Relaxed crystal structures

RbBiTe2 (R-3m), relaxed in r2SCANh:
{"group": "R-3m", "cell": {"a": 4.583, "c": 25.673}, "sites": [["Rb", "3a", 0, 0, 0], ["Bi", "3b", 0, 0, 0.5], ["Te", "6c", 0, 0, 0.2343]]}
